Relaxed structures: P4/nmm PbClF(001) on Cmcm SnSe(010)

1 cell of PbClF(001) on 1 of SnSe(010), with [010] along [001]; the film is strained by +4.1% and +3.4% in the plane and −4.7% along its normal. The learned potential PET-MAD placed the film on the substrate, for up to three pairs of terminations. DFT then relaxed up to 6 Å on each side of the interface, with the rest of the substrate held and the rest of the film rigid, and the same atoms of each slab alone.

The interface (6 Cl, 6 F, 6 Pb, 8 Se and 8 Sn atoms), relaxed in r2SCAN+rVV10:
34
Lattice="4.2284 0 0 0 4.2553 0 0 0 56" pbc="T T F"
Sn 0.921 4.089 6.825
Se 3.192 2.057 7.071
Se 1.073 4.179 9.526
Sn 3.019 1.94 9.774
Sn 1.057 2.128 12.762
Se 3.171 0 13.008
Se 1.057 2.128 15.468
Sn 3.171 0 15.714
Sn 1.057 0 18.631
Se 3.171 2.128 18.877
Se 1.057 0 21.337
Sn 3.171 2.128 21.583
Sn 1.159 2.415 24.538
Se 3.273 0.07 24.786
Se 1.163 2.181 27.238
Sn 3.284 0.281 27.484
Cl 3.32 1.892 30.536
Pb 1.233 3.755 31.5
F 1.215 1.809 32.905
F 3.324 3.904 32.907
Pb 3.333 1.731 34.305
Cl 1.212 3.927 35.288
Cl 3.325 1.799 37.371
Pb 1.211 3.924 38.359
F 1.211 1.797 39.758
F 3.325 3.924 39.758
Pb 3.325 1.798 41.156
Cl 1.212 3.927 42.144
Cl 3.325 1.799 44.228
Pb 1.17 3.86 45.243
F 1.216 1.772 46.642
F 3.306 3.932 46.647
Pb 3.192 1.612 48.082
Cl 1.265 4.023 49.12

The strained slab of P4/nmm PbClF(001) alone (6 Cl, 6 F and 6 Pb atoms), relaxed in r2SCAN+rVV10:
18
Lattice="4.2284 0 0 0 4.2553 0 0 0 32" pbc="T T F"
Cl 3.374 1.831 6.685
Pb 1.079 3.703 7.709
F 1.19 1.765 9.126
F 3.334 3.854 9.127
Pb 3.283 1.688 10.524
Cl 1.211 3.884 11.522
Cl 3.324 1.756 13.606
Pb 1.21 3.881 14.594
F 1.21 1.754 15.992
F 3.325 3.882 15.993
Pb 3.325 1.755 17.391
Cl 1.211 3.884 18.379
Cl 3.324 1.756 20.462
Pb 1.169 3.818 21.477
F 1.215 1.729 22.876
F 3.305 3.889 22.882
Pb 3.191 1.57 24.317
Cl 1.264 3.98 25.355
